Relaxed point defects in GeSc2Te4 (R-3m)

Each is one defect in a periodic cell, named by the atoms that it adds and removes. Nearby atoms may have rearranged, and its site needn't be the most stable one. Unless it was free, the lattice is the bulk crystal's, which may come from another functional.

One Te vacancy (Ge7Sc14Te27, charge +2), relaxed in r2SCAN+rVV10:
48
Lattice="-10.3791 3.5954 0 -2.0758 10.7863 0 -2.0758 -1.1985 -13.6462" pbc="T T T"
Te -6.221 3.599 -11.87
Te -8.363 7.151 -11.909
Te -12.451 7.271 -11.913
Te -10.297 10.734 -11.912
Te -4.095 -0.036 -11.793
Te -10.434 3.563 -11.778
Te -4.129 7.26 -11.79
Sc -2.063 1.474 -10.144
Sc -6.448 8.24 -10.135
Sc -12.177 11.852 -10.148
Sc -6.15 1.191 -9.962
Sc -8.318 4.743 -9.96
Sc -4.153 4.849 -9.963
Sc -10.367 8.389 -9.926
Te -8.299 2.356 -8.44
Te -4.097 2.401 -8.45
Te -10.421 5.945 -8.439
Te -6.234 6.021 -8.442
Te -8.23 9.56 -8.438
Te -12.451 9.653 -8.432
Te -10.401 3.585 -5.192
Te -6.253 3.592 -5.185
Te -2.096 3.597 -5.179
Te -8.322 7.2 -5.181
Te -4.172 7.206 -5.196
Te -10.39 10.779 -5.181
Te -6.247 10.778 -5.202
Sc -2.11 1.19 -3.69
Sc -8.329 4.805 -3.688
Sc -4.18 4.796 -3.68
Sc -10.406 8.385 -3.67
Sc -6.248 8.389 -3.678
Sc -12.464 11.972 -3.683
Sc -8.324 11.988 -3.676
Te -4.183 2.396 -1.726
Te -10.421 5.98 -1.735
Te -6.244 5.985 -1.725
Te -2.102 5.978 -1.72
Te -8.32 9.578 -1.726
Te -4.149 9.582 -1.732
Te -10.394 13.193 -1.741
Ge -8.386 7.161 -0.077
Ge -10.354 10.878 -0.06
Ge -10.376 3.603 -0.004
Ge -6.181 3.606 -0.009
Ge -2.105 3.626 -0.005
Ge -4.14 7.159 0.001
Ge -6.142 10.717 -0.047

One Te vacancy (Ge7Sc14Te27, charge +1, atomic moments summing to 0.5 μB), relaxed in r2SCAN+rVV10:
48
Lattice="-10.3791 3.5954 0 -2.0758 10.7863 0 -2.0758 -1.1985 -13.6462" pbc="T T T"
Ge -6.196 5.961 -13.63
Te -4.136 -0.011 -11.869
Te -6.222 3.596 -11.882
Te -12.447 7.205 -11.89
Te -8.316 7.193 -11.882
Te -4.132 7.218 -11.854
Te -10.359 10.773 -11.886
Te -10.401 3.58 -11.849
Sc -2.066 1.288 -10.094
Sc -6.287 8.341 -10.093
Sc -12.337 11.938 -10.088
Sc -6.182 1.187 -9.962
Sc -8.304 4.769 -9.975
Sc -4.138 4.819 -9.976
Sc -10.365 8.384 -9.937
Te -8.324 2.376 -8.454
Te -4.106 2.376 -8.463
Te -10.415 5.936 -8.452
Te -6.212 6.031 -8.468
Te -8.23 9.564 -8.45
Te -12.455 9.649 -8.447
Te -10.405 3.588 -5.184
Te -6.254 3.598 -5.186
Te -2.094 3.596 -5.177
Te -8.324 7.196 -5.179
Te -4.17 7.21 -5.195
Te -10.393 10.78 -5.178
Te -6.244 10.78 -5.197
Sc -2.106 1.193 -3.668
Sc -8.33 4.8 -3.671
Sc -4.178 4.801 -3.676
Sc -10.405 8.385 -3.661
Sc -6.249 8.39 -3.669
Sc -12.466 11.977 -3.667
Sc -8.323 11.988 -3.673
Te -4.19 2.398 -1.743
Te -10.411 5.986 -1.736
Te -6.243 5.991 -1.736
Te -2.105 5.981 -1.731
Te -8.326 9.581 -1.736
Te -4.165 9.578 -1.737
Te -10.397 13.184 -1.742
Ge -10.375 3.602 -0.01
Ge -6.201 3.609 -0.005
Ge -2.088 3.598 -0.003
Ge -8.316 7.185 -0.036
Ge -10.357 10.818 -0.042
Ge -6.171 10.757 -0.035

One Sc vacancy (Ge7Sc13Te28, charge -3), relaxed in r2SCAN+rVV10:
48
Lattice="-10.3791 3.5954 0 -2.0758 10.7863 0 -2.0758 -1.1985 -13.6462" pbc="T T T"
Ge -4.113 2.256 -13.566
Ge -6.231 6.005 -13.597
Ge -10.286 6.105 -13.56
Ge -12.621 9.627 -13.573
Ge -8.307 9.565 -13.591
Ge -4.184 9.59 -13.583
Te -4.131 0.016 -11.936
Te -10.349 3.598 -11.928
Te -6.214 3.583 -11.92
Te -12.427 7.201 -11.906
Te -8.285 7.203 -11.932
Te -4.139 7.184 -11.931
Te -10.37 10.803 -11.921
Sc -2.028 1.138 -9.961
Sc -8.195 4.809 -9.954
Sc -4.185 4.798 -9.96
Sc -10.307 8.447 -9.962
Sc -12.479 12.047 -9.962
Sc -6.229 1.125 -9.95
Te -6.192 6.024 -8.551
Te -8.241 9.56 -8.562
Te -4.173 9.567 -8.574
Te -8.284 2.397 -8.47
Te -4.124 2.367 -8.493
Te -10.337 6.009 -8.507
Te -12.451 9.598 -8.498
Te -10.401 3.593 -5.18
Te -6.248 3.602 -5.16
Te -2.105 3.611 -5.175
Te -8.328 7.186 -5.185
Te -4.183 7.201 -5.188
Te -10.386 10.785 -5.181
Te -6.243 10.789 -5.181
Sc -2.087 1.209 -3.647
Sc -8.342 4.792 -3.64
Sc -4.18 4.817 -3.637
Sc -10.401 8.39 -3.637
Sc -6.272 8.395 -3.647
Sc -12.482 11.965 -3.649
Sc -8.318 11.978 -3.64
Te -4.169 2.404 -1.772
Te -10.414 5.984 -1.79
Te -6.254 5.988 -1.776
Te -2.097 6.017 -1.794
Te -8.302 9.57 -1.795
Te -4.169 9.588 -1.765
Te -10.39 13.181 -1.773
Ge -6.231 3.584 -0.021

One interstitial Te atom (Ge7Sc14Te29, charge -2), loosely relaxed in r2SCAN+rVV10:
50
Lattice="-10.3791 3.5954 0 -2.0758 10.7863 0 -2.0758 -1.1985 -13.6462" pbc="T T T"
Ge -12.413 2.446 -13.592
Ge -8.26 2.361 -13.614
Ge -4.172 2.377 -13.563
Ge -6.261 6.058 -13.632
Ge -12.506 9.614 -13.607
Te -4.24 -0.094 -11.997
Te -6.191 3.739 -12.008
Te -12.3 7.094 -12.044
Te -10.311 3.592 -11.927
Te -8.314 7.206 -11.879
Te -4.113 7.215 -11.921
Te -10.378 10.775 -11.93
Sc -2.245 1.013 -10.223
Sc -6.272 1.474 -10.228
Sc -3.781 4.695 -10.248
Sc -12.447 12 -9.99
Sc -8.328 5.025 -9.701
Sc -10.15 8.322 -9.668
Sc -6.382 8.288 -9.735
Te -5.713 5.67 -8.662
Te -4.122 2.412 -8.639
Te -8.33 2.46 -8.504
Te -10.867 5.722 -8.539
Te -4.172 9.513 -8.485
Te -12.355 9.609 -8.484
Te -8.262 10.197 -8.538
Te -8.251 7.209 -7.892
Te -10.383 3.599 -5.163
Te -6.267 3.6 -5.178
Te -2.091 3.604 -5.174
Te -4.188 7.2 -5.173
Te -6.239 10.79 -5.165
Te -10.412 10.779 -5.147
Te -8.332 7.202 -4.699
Sc -4.181 4.791 -3.663
Sc -2.095 1.201 -3.643
Sc -12.495 11.989 -3.64
Sc -8.325 11.981 -3.649
Sc -8.334 4.691 -3.543
Sc -10.52 8.443 -3.538
Sc -6.152 8.451 -3.537
Te -4.174 2.376 -1.779
Te -6.167 5.95 -1.762
Te -8.335 9.601 -1.751
Te -4.132 9.636 -1.758
Te -10.414 5.97 -1.739
Te -2.138 6.02 -1.728
Te -10.387 13.141 -1.746
Ge -8.261 7.121 -0.092
Ge -6.341 10.785 -0.023

One interstitial Te atom (Ge7Sc14Te29, charge -1, atomic moments summing to 0.7 μB), loosely relaxed in r2SCAN+rVV10:
50
Lattice="-10.3791 3.5954 0 -2.0758 10.7863 0 -2.0758 -1.1985 -13.6462" pbc="T T T"
Ge -12.417 2.439 -13.609
Ge -8.252 2.391 -13.624
Ge -4.174 2.368 -13.579
Ge -12.496 9.617 -13.612
Te -4.218 -0.089 -11.99
Te -6.185 3.724 -11.976
Te -12.317 7.13 -11.999
Te -10.302 3.605 -11.912
Te -8.307 7.193 -11.906
Te -4.115 7.216 -11.912
Te -10.357 10.787 -11.918
Sc -2.221 1.042 -10.236
Sc -6.238 1.453 -10.188
Sc -3.852 4.738 -10.179
Sc -12.434 11.992 -9.992
Sc -8.349 4.971 -9.786
Sc -6.375 8.273 -9.823
Sc -10.268 8.357 -9.827
Te -4.102 2.424 -8.603
Te -5.806 5.725 -8.573
Te -8.298 2.444 -8.498
Te -4.193 9.498 -8.519
Te -12.364 9.615 -8.45
Te -8.186 10.129 -8.515
Te -10.861 5.614 -8.429
Te -8.551 7.239 -7.987
Te -6.254 3.598 -5.174
Te -2.085 3.612 -5.166
Te -4.17 7.205 -5.168
Te -10.394 10.776 -5.161
Te -6.22 10.795 -5.163
Te -10.372 3.587 -5.147
Te -8.29 7.197 -4.735
Sc -4.176 4.799 -3.661
Sc -8.315 11.981 -3.655
Sc -2.082 1.208 -3.643
Sc -10.486 8.437 -3.558
Sc -12.473 11.978 -3.634
Sc -8.319 4.693 -3.545
Sc -6.136 8.456 -3.542
Te -4.16 2.384 -1.766
Te -10.405 5.976 -1.728
Te -6.17 5.962 -1.745
Te -2.11 6.012 -1.722
Te -8.322 9.603 -1.743
Te -4.118 9.63 -1.744
Te -10.366 13.149 -1.734
Ge -8.269 7.141 -0.086
Ge -4.162 7.245 0.001
Ge -6.332 10.792 -0.032

One interstitial Sc atom (Ge7Sc15Te28, charge +3), loosely relaxed in r2SCAN+rVV10:
50
Lattice="-10.3791 3.5954 0 -2.0758 10.7863 0 -2.0758 -1.1985 -13.6462" pbc="T T T"
Ge -8.284 2.369 -13.594
Te -4.143 0.034 -11.927
Te -10.391 3.583 -11.885
Te -6.201 3.63 -11.89
Te -12.451 7.189 -11.923
Te -8.312 7.181 -11.914
Te -4.111 7.189 -11.918
Te -10.349 10.761 -11.887
Sc -6.202 8.394 -10.226
Sc -6.189 1.29 -10.009
Sc -2.088 1.269 -10.013
Sc -8.365 4.769 -10.018
Sc -4.058 4.789 -10.001
Sc -10.406 8.328 -10.001
Sc -12.366 11.927 -10.007
Te -8.286 2.405 -8.461
Te -6.224 6.007 -8.523
Te -8.271 9.585 -8.531
Te -4.147 9.575 -8.525
Te -4.138 2.421 -8.435
Te -10.388 5.971 -8.441
Te -12.414 9.576 -8.435
Sc -6.226 8.392 -6.828
Te -10.369 3.619 -5.212
Te -6.242 3.575 -5.21
Te -2.095 3.589 -5.195
Te -10.42 10.798 -5.215
Te -8.302 7.209 -5.129
Te -4.184 7.198 -5.125
Te -6.233 10.77 -5.127
Sc -12.43 12.048 -3.653
Sc -8.397 11.991 -3.651
Sc -2.015 1.223 -3.636
Sc -8.293 4.727 -3.639
Sc -4.191 4.707 -3.646
Sc -10.468 8.447 -3.648
Sc -6.249 8.386 -3.425
Te -4.176 2.367 -1.765
Te -10.369 6.007 -1.77
Te -2.104 6.018 -1.766
Te -6.236 5.958 -1.727
Te -8.345 9.593 -1.737
Te -4.139 9.601 -1.738
Te -10.384 13.188 -1.733
Ge -2.093 3.624 -0.06
Ge -10.38 3.628 0.001
Ge -8.304 7.162 -0.005
Ge -4.146 7.197 -0.004
Ge -10.382 10.786 -0.007
Ge -6.233 10.779 -0.008

One interstitial Sc atom (Ge7Sc15Te28, charge +2, atomic moments summing to 0.7 μB), loosely relaxed in r2SCAN+rVV10:
50
Lattice="-10.3791 3.5954 0 -2.0758 10.7863 0 -2.0758 -1.1985 -13.6462" pbc="T T T"
Ge -8.286 2.38 -13.601
Te -4.136 0.024 -11.923
Te -10.388 3.587 -11.889
Te -6.205 3.625 -11.894
Te -12.451 7.196 -11.921
Te -8.304 7.182 -11.912
Te -4.12 7.19 -11.908
Te -10.35 10.765 -11.886
Sc -6.209 8.395 -10.119
Sc -6.188 1.276 -10.016
Sc -2.085 1.259 -10.015
Sc -8.357 4.776 -10.013
Sc -4.071 4.794 -10.005
Sc -10.4 8.336 -10.006
Sc -12.384 11.94 -10.005
Te -8.281 2.397 -8.469
Te -6.224 5.966 -8.501
Te -8.309 9.609 -8.513
Te -4.116 9.605 -8.5
Te -4.137 2.417 -8.449
Te -10.384 5.98 -8.446
Te -12.423 9.578 -8.443
Sc -6.227 8.392 -6.827
Te -10.374 3.606 -5.208
Te -6.244 3.579 -5.203
Te -2.096 3.595 -5.183
Te -8.337 7.179 -5.152
Te -10.408 10.802 -5.207
Te -4.147 7.174 -5.141
Te -6.231 10.812 -5.149
Sc -2.022 1.215 -3.641
Sc -8.296 4.736 -3.639
Sc -4.192 4.719 -3.639
Sc -10.45 8.439 -3.648
Sc -12.435 12.038 -3.647
Sc -8.381 11.988 -3.648
Sc -6.245 8.385 -3.532
Te -4.173 2.37 -1.761
Te -10.372 6.003 -1.767
Te -2.104 6.014 -1.766
Te -6.242 5.967 -1.732
Te -8.334 9.591 -1.747
Te -4.149 9.599 -1.74
Te -10.383 13.183 -1.736
Ge -2.093 3.613 -0.052
Ge -0.009 0.02 0.001
Ge -8.296 7.173 -0.007
Ge -4.149 7.203 -0.008
Ge -10.38 10.787 -0.006
Ge -6.23 10.774 -0.003

One interstitial Ge atom (Ge8Sc14Te28, charge +2), relaxed in r2SCAN+rVV10:
50
Lattice="-10.3791 3.5954 0 -2.0758 10.7863 0 -2.0758 -1.1985 -13.6462" pbc="T T T"
Ge -8.279 2.384 -13.605
Te -4.144 0.018 -11.924
Te -10.384 3.584 -11.898
Te -6.2 3.624 -11.9
Te -12.442 7.198 -11.923
Te -8.294 7.189 -11.913
Te -4.122 7.195 -11.913
Te -10.353 10.776 -11.897
Sc -6.199 8.399 -10.126
Sc -6.19 1.271 -10.012
Sc -2.082 1.258 -10.017
Sc -8.352 4.767 -10.026
Sc -4.07 4.796 -10.003
Sc -10.397 8.339 -10.009
Sc -12.381 11.942 -10.009
Te -8.282 2.4 -8.468
Te -4.132 2.42 -8.453
Te -10.38 5.975 -8.457
Te -6.226 5.96 -8.52
Te -8.309 9.604 -8.523
Te -4.101 9.611 -8.509
Te -12.418 9.579 -8.445
Ge -6.219 8.388 -6.826
Te -10.379 3.617 -5.195
Te -6.249 3.575 -5.2
Te -2.095 3.594 -5.186
Te -10.414 10.798 -5.201
Te -8.352 7.174 -5.144
Te -4.143 7.174 -5.128
Te -6.232 10.82 -5.129
Sc -2.03 1.227 -3.627
Sc -8.299 4.738 -3.637
Sc -4.192 4.72 -3.644
Sc -10.453 8.433 -3.645
Sc -12.437 12.04 -3.644
Sc -8.383 11.986 -3.649
Sc -6.255 8.381 -3.528
Te -4.179 2.371 -1.755
Te -10.375 6.006 -1.759
Te -2.102 6.006 -1.757
Te -6.234 5.973 -1.733
Te -8.332 9.585 -1.744
Te -4.16 9.591 -1.74
Te -10.391 13.181 -1.731
Ge -0.011 0.019 -0.006
Ge -2.098 3.61 -0.049
Ge -8.295 7.173 -0.002
Ge -4.147 7.201 -0.009
Ge -10.382 10.786 -0.007
Ge -6.233 10.774 -0.004

One interstitial Ge atom (Ge8Sc14Te28, charge +1, atomic moments summing to 0.7 μB), relaxed in r2SCAN+rVV10:
50
Lattice="-10.3791 3.5954 0 -2.0758 10.7863 0 -2.0758 -1.1985 -13.6462" pbc="T T T"
Ge -8.283 2.41 -13.64
Ge -10.352 5.992 -13.64
Te -4.135 -0.021 -11.891
Te -10.384 3.581 -11.914
Te -6.213 3.625 -11.911
Te -12.443 7.202 -11.922
Te -8.268 7.204 -11.877
Te -4.149 7.203 -11.884
Te -10.348 10.785 -11.916
Sc -2.071 1.244 -10.025
Sc -6.193 1.256 -10.026
Sc -8.347 4.773 -10.027
Sc -4.089 4.796 -10.014
Sc -10.392 8.356 -10.015
Sc -12.39 11.953 -10.018
Sc -6.201 8.389 -9.906
Te -8.279 2.392 -8.478
Te -4.128 2.413 -8.474
Te -6.23 5.862 -8.457
Te -10.378 5.985 -8.467
Te -12.432 9.578 -8.46
Te -8.383 9.653 -8.475
Te -4.022 9.654 -8.459
Ge -6.227 8.39 -6.826
Te -10.378 3.606 -5.186
Te -6.251 3.581 -5.183
Te -2.1 3.603 -5.172
Te -8.434 7.13 -5.193
Te -4.072 7.126 -5.175
Te -10.399 10.802 -5.189
Te -6.23 10.914 -5.189
Sc -6.254 8.388 -3.745
Sc -2.034 1.22 -3.627
Sc -4.188 4.738 -3.628
Sc -8.307 4.751 -3.629
Sc -10.444 8.426 -3.635
Sc -12.442 12.022 -3.638
Sc -8.365 11.986 -3.637
Te -6.244 6.012 -1.764
Te -8.306 9.575 -1.77
Te -4.185 9.576 -1.777
Te -4.166 2.372 -1.742
Te -10.375 6.007 -1.743
Te -2.105 5.997 -1.741
Te -10.389 13.177 -1.733
Ge -2.094 3.585 -0.016
Ge -4.151 7.209 -0.012
Ge -10.378 10.787 -0.005
Ge -6.227 10.769 -0.002
Ge -2.105 10.786 -0.014

Te in place of one Sc atom (Ge7Sc13Te29, charge +1), loosely relaxed in r2SCAN+rVV10:
49
Lattice="-10.3791 3.5954 0 -2.0758 10.7863 0 -2.0758 -1.1985 -13.6462" pbc="T T T"
Ge -4.176 2.332 -13.636
Ge -10.296 6.012 -13.637
Ge -12.498 9.63 -13.628
Te -4.142 0.05 -11.914
Te -10.386 3.583 -11.918
Te -6.218 3.619 -11.91
Te -12.445 7.203 -11.927
Te -8.319 7.158 -11.916
Te -4.093 7.173 -11.907
Te -10.347 10.774 -11.918
Sc -6.193 1.262 -10.068
Sc -2.078 1.265 -10.068
Sc -8.344 4.754 -10.073
Sc -10.398 8.339 -10.061
Sc -12.371 11.948 -10.056
Sc -4.068 4.803 -10.045
Te -6.211 8.377 -9.534
Te -8.273 2.399 -8.469
Te -4.152 2.42 -8.484
Te -10.372 5.956 -8.484
Te -12.401 9.586 -8.465
Te -4.016 9.671 -8.351
Te -6.22 5.858 -8.315
Te -8.39 9.634 -8.332
Te -10.382 3.579 -5.189
Te -6.25 3.596 -5.175
Te -2.098 3.599 -5.207
Te -8.34 7.185 -5.191
Te -4.186 7.192 -5.191
Te -10.395 10.785 -5.205
Te -6.243 10.796 -5.188
Sc -2.08 1.212 -3.685
Sc -8.338 4.797 -3.657
Sc -4.162 4.796 -3.667
Sc -10.413 8.389 -3.67
Sc -6.277 8.392 -3.677
Sc -12.483 11.956 -3.673
Sc -8.328 11.973 -3.671
Te -4.169 2.392 -1.761
Te -10.414 5.989 -1.764
Te -6.252 5.988 -1.761
Te -2.089 5.988 -1.767
Te -8.316 9.578 -1.768
Te -4.157 9.581 -1.762
Te -10.393 13.174 -1.761
Ge -6.223 3.595 -0.064
Ge -0.032 0.014 -0.033
Ge -4.125 7.221 -0.026
Ge -6.212 10.754 -0.034

Te in place of one Sc atom (Ge7Sc13Te29, charge -1), loosely relaxed in r2SCAN+rVV10:
49
Lattice="-10.3791 3.5954 0 -2.0758 10.7863 0 -2.0758 -1.1985 -13.6462" pbc="T T T"
Ge -4.152 2.224 -13.625
Ge -10.249 6.095 -13.611
Ge -12.617 9.669 -13.61
Te -10.359 3.577 -11.977
Te -6.223 3.602 -11.967
Te -12.448 7.223 -11.963
Te -10.364 10.794 -11.976
Te -4.114 0.002 -11.946
Te -8.292 7.189 -11.919
Te -4.143 7.187 -11.922
Sc -6.195 1.21 -10.135
Sc -2.006 1.272 -10.095
Sc -8.333 4.739 -10.086
Sc -4.148 4.754 -10.068
Sc -10.429 8.401 -10.09
Sc -12.382 12.011 -10.064
Te -6.173 8.352 -8.749
Te -4.111 2.352 -8.553
Te -8.227 2.318 -8.508
Te -10.315 6.054 -8.523
Te -12.509 9.596 -8.529
Te -8.595 9.768 -8.4
Te -3.737 9.869 -8.388
Te -6.287 5.529 -8.339
Te -10.355 3.6 -5.164
Te -2.105 3.616 -5.218
Te -8.345 7.188 -5.207
Te -4.189 7.193 -5.216
Te -10.41 10.79 -5.167
Te -6.237 10.8 -5.214
Te -6.241 3.561 -5.113
Sc -2.074 1.221 -3.69
Sc -4.16 4.813 -3.655
Sc -10.416 8.385 -3.657
Sc -6.281 8.4 -3.697
Sc -12.501 11.959 -3.665
Sc -8.329 4.808 -3.64
Sc -8.315 11.941 -3.644
Te -4.156 2.385 -1.782
Te -10.419 5.977 -1.798
Te -6.243 6.003 -1.784
Te -2.099 6.019 -1.797
Te -8.297 9.556 -1.803
Te -4.171 9.584 -1.78
Te -10.392 13.177 -1.785
Ge -6.232 3.603 -0.099
Ge -4.13 7.231 -0.018
Ge -6.223 10.742 -0.004
Ge -2.113 10.771 -0.024

Te in place of one Sc atom (Ge7Sc13Te29, charge -3), loosely relaxed in r2SCAN+rVV10:
49
Lattice="-10.3791 3.5954 0 -2.0758 10.7863 0 -2.0758 -1.1985 -13.6462" pbc="T T T"
Ge -4.115 2.251 -13.556
Ge -8.377 9.574 -13.604
Ge -10.34 6.129 -13.548
Te -4.032 7.136 -12.124
Te -10.412 3.535 -11.961
Te -12.396 7.268 -11.994
Te -10.361 10.798 -11.992
Te -4.102 -0.003 -11.933
Te -6.211 3.657 -11.926
Te -8.269 7.179 -11.936
Sc -2.061 1.377 -10.116
Sc -8.404 4.709 -10.075
Sc -6.257 1.167 -10.045
Sc -10.318 8.48 -10.028
Sc -4.399 5.18 -9.859
Sc -12.766 12.023 -9.916
Te -5.528 7.869 -9.006
Te -4.162 2.514 -8.655
Te -8.391 2.272 -8.58
Te -10.345 6.094 -8.535
Te -12.433 9.555 -8.512
Te -8.425 9.719 -8.509
Te -3.864 10.12 -8.293
Te -6.594 5.38 -8.126
Te -2.101 3.587 -5.216
Te -8.32 7.192 -5.197
Te -4.142 7.168 -5.235
Te -10.368 10.777 -5.201
Te -6.231 10.786 -5.218
Te -6.227 3.528 -5.106
Te -10.329 3.608 -5.139
Sc -2.08 1.201 -3.667
Sc -4.151 4.794 -3.65
Sc -10.414 8.385 -3.675
Sc -6.219 8.373 -3.712
Sc -12.465 11.947 -3.671
Sc -8.301 4.811 -3.627
Sc -8.299 11.92 -3.632
Te -4.143 2.385 -1.779
Te -10.414 5.992 -1.806
Te -6.208 5.978 -1.816
Te -2.069 5.998 -1.839
Te -8.236 9.515 -1.841
Te -4.14 9.572 -1.83
Te -10.354 13.184 -1.811
Ge -10.463 10.822 -0.09
Ge -6.227 3.612 -0.024
Ge -4.209 7.201 -0.021
Ge -2.167 10.788 -0.031

Te in place of one Sc atom (Ge7Sc13Te29, charge -2, atomic moments summing to 0.6 μB), loosely relaxed in r2SCAN+rVV10:
49
Lattice="-10.3791 3.5954 0 -2.0758 10.7863 0 -2.0758 -1.1985 -13.6462" pbc="T T T"
Ge -4.15 2.223 -13.608
Ge -6.223 6.029 -13.641
Ge -10.247 6.103 -13.602
Ge -8.311 9.541 -13.63
Ge -12.619 9.666 -13.634
Te -10.366 3.575 -11.99
Te -6.22 3.593 -11.973
Te -12.444 7.239 -11.971
Te -4.133 7.181 -11.955
Te -10.379 10.803 -11.978
Te -4.119 0.001 -11.949
Te -8.286 7.197 -11.927
Sc -6.233 1.182 -10.095
Sc -2.012 1.289 -10.104
Sc -8.334 4.739 -10.084
Sc -4.164 4.769 -10.053
Sc -10.432 8.453 -10.056
Sc -12.421 12.036 -10.041
Te -6.001 8.25 -8.825
Te -4.118 2.352 -8.559
Te -8.26 2.327 -8.5
Te -10.315 6.064 -8.534
Te -12.538 9.61 -8.517
Te -8.588 9.766 -8.422
Te -3.713 9.949 -8.354
Te -6.307 5.45 -8.313
Te -10.362 3.603 -5.159
Te -2.107 3.61 -5.216
Te -8.34 7.187 -5.213
Te -4.181 7.19 -5.216
Te -10.408 10.788 -5.18
Te -6.236 10.795 -5.215
Te -6.24 3.561 -5.116
Sc -2.081 1.218 -3.683
Sc -4.157 4.808 -3.653
Sc -10.416 8.385 -3.66
Sc -6.274 8.394 -3.701
Sc -12.495 11.959 -3.657
Sc -8.326 4.81 -3.633
Sc -8.317 11.935 -3.639
Te -4.154 2.391 -1.79
Te -10.422 5.98 -1.809
Te -6.241 6 -1.789
Te -2.095 6.021 -1.809
Te -8.288 9.547 -1.823
Te -4.179 9.583 -1.787
Te -10.389 13.182 -1.79
Ge -6.222 3.601 -0.082
Ge -2.13 10.775 -0.018

Sc in place of one Te atom (Ge7Sc15Te27, charge -1), relaxed in r2SCAN+rVV10:
49
Lattice="-10.3791 3.5954 0 -2.0758 10.7863 0 -2.0758 -1.1985 -13.6462" pbc="T T T"
Ge -10.365 5.941 -13.582
Ge -12.356 9.692 -13.504
Ge -8.42 2.385 -13.449
Ge -4.121 2.357 -13.409
Sc -6.141 8.435 -13.083
Te -10.336 3.618 -11.807
Te -6.205 3.566 -11.799
Te -12.404 7.162 -11.816
Te -10.348 10.75 -11.814
Te -4.1 0.084 -11.698
Te -8.267 7.176 -11.743
Te -4.074 7.159 -11.709
Sc -2.009 1.204 -9.875
Sc -6.2 1.262 -9.924
Sc -8.279 4.759 -9.949
Sc -4.146 4.763 -9.93
Sc -10.313 8.385 -9.915
Sc -12.373 11.958 -9.945
Sc -6.177 8.349 -9.723
Te -8.287 2.396 -8.359
Te -4.112 2.389 -8.377
Te -6.198 5.916 -8.35
Te -10.312 5.984 -8.358
Te -12.424 9.556 -8.422
Te -8.293 9.613 -8.377
Te -4.055 9.597 -8.359
Te -2.107 3.756 -5.257
Te -4.169 7.169 -5.329
Te -10.283 10.733 -5.256
Te -6.328 10.822 -5.268
Te -6.272 3.601 -5.131
Te -8.186 7.191 -5.1
Te -10.487 3.562 -4.893
Sc -2.321 1.429 -3.758
Sc -4.197 4.88 -3.677
Sc -10.312 8.333 -3.699
Sc -12.397 11.724 -3.74
Sc -6.033 8.495 -3.595
Sc -8.349 11.972 -3.601
Sc -8.255 4.83 -3.513
Ge -3.36 10.14 -2.237
Te -4.107 2.505 -1.702
Te -6.288 5.834 -1.66
Te -2.118 6.04 -1.687
Te -10.399 6.132 -1.719
Te -8.396 9.515 -1.708
Te -10.351 13.135 -1.707
Ge -4.087 7.862 -1.526
Ge -5.729 10.659 -1.438

Sc in place of one Te atom (Ge7Sc15Te27, charge -3), loosely relaxed in r2SCAN+rVV10:
49
Lattice="-10.3791 3.5954 0 -2.0758 10.7863 0 -2.0758 -1.1985 -13.6462" pbc="T T T"
Ge -4.325 2.343 -13.512
Ge -10.351 6.019 -13.505
Ge -12.502 9.651 -13.496
Ge -8.352 2.371 -13.381
Te -4.147 0.021 -11.753
Te -10.373 3.637 -11.762
Te -6.224 3.597 -11.77
Te -12.472 7.239 -11.801
Te -8.355 7.201 -11.779
Te -10.335 10.749 -11.823
Te -4.137 7.212 -11.747
Sc -6.21 1.243 -9.957
Sc -2.131 1.335 -10.002
Sc -8.347 4.824 -9.956
Sc -6.381 8.335 -10.014
Sc -12.309 11.912 -10.035
Sc -4.171 4.857 -9.919
Sc -10.375 8.387 -9.913
Te -4.158 9.581 -8.667
Te -8.299 2.409 -8.389
Te -4.159 2.43 -8.367
Te -10.412 5.999 -8.372
Te -6.258 6.007 -8.377
Te -12.446 9.602 -8.365
Te -8.308 9.604 -8.382
Sc -4.162 9.565 -5.889
Te -6.265 3.6 -5.003
Te -2.109 3.561 -4.982
Te -10.299 3.721 -4.981
Te -8.273 7.272 -5.004
Te -10.493 10.874 -5.027
Te -6.375 10.878 -4.98
Te -4.242 7.03 -4.949
Sc -10.393 8.46 -3.501
Sc -4.138 4.63 -3.373
Sc -8.239 4.912 -3.435
Sc -8.509 12.032 -3.408
Sc -2.091 1.193 -3.269
Sc -2.189 8.423 -3.318
Sc -6.262 8.418 -3.242
Ge -4.268 9.682 -1.855
Te -4.227 2.353 -1.56
Te -6.261 5.952 -1.556
Te -2.107 5.976 -1.601
Te -10.375 6.08 -1.631
Te -8.388 9.616 -1.629
Te -10.408 13.237 -1.568
Ge -4.207 7.768 -0.347
Ge -2.615 10.639 -0.3

Sc in place of one Te atom (Ge7Sc15Te27, charge -2, atomic moments summing to 0.6 μB), loosely relaxed in r2SCAN+rVV10:
49
Lattice="-10.3791 3.5954 0 -2.0758 10.7863 0 -2.0758 -1.1985 -13.6462" pbc="T T T"
Ge -4.321 2.342 -13.494
Ge -10.366 6.006 -13.496
Ge -12.492 9.66 -13.508
Ge -8.34 2.396 -13.39
Te -4.151 0.026 -11.752
Te -10.38 3.638 -11.771
Te -6.228 3.599 -11.775
Te -12.476 7.248 -11.807
Te -8.36 7.199 -11.789
Te -4.158 7.22 -11.783
Te -10.337 10.756 -11.838
Sc -2.126 1.344 -10.001
Sc -6.392 8.332 -10.011
Sc -12.293 11.926 -10.042
Sc -6.21 1.241 -9.95
Sc -8.354 4.827 -9.948
Sc -4.183 4.849 -9.918
Sc -10.376 8.398 -9.915
Te -4.155 9.578 -8.684
Te -8.303 2.415 -8.388
Te -4.164 2.435 -8.362
Te -10.417 6.014 -8.368
Te -6.262 6.013 -8.373
Te -12.465 9.618 -8.385
Te -8.312 9.603 -8.374
Sc -4.156 9.569 -5.913
Te -2.104 3.541 -4.986
Te -6.263 3.595 -5.008
Te -10.298 3.726 -4.985
Te -4.243 7.038 -4.956
Te -8.271 7.26 -4.997
Te -10.486 10.855 -5.038
Te -6.363 10.871 -4.966
Sc -10.401 8.456 -3.507
Sc -4.136 4.622 -3.391
Sc -8.231 4.91 -3.434
Sc -8.521 12.029 -3.414
Sc -2.102 1.186 -3.263
Sc -12.561 12.012 -3.335
Sc -6.272 8.433 -3.248
Ge -4.241 9.653 -1.796
Te -4.232 2.357 -1.569
Te -10.383 6.031 -1.628
Te -6.235 5.996 -1.563
Te -2.113 5.969 -1.616
Te -8.396 9.613 -1.633
Te -10.411 13.236 -1.582
Ge -4.194 7.72 -0.256
Ge -2.58 10.667 -0.243
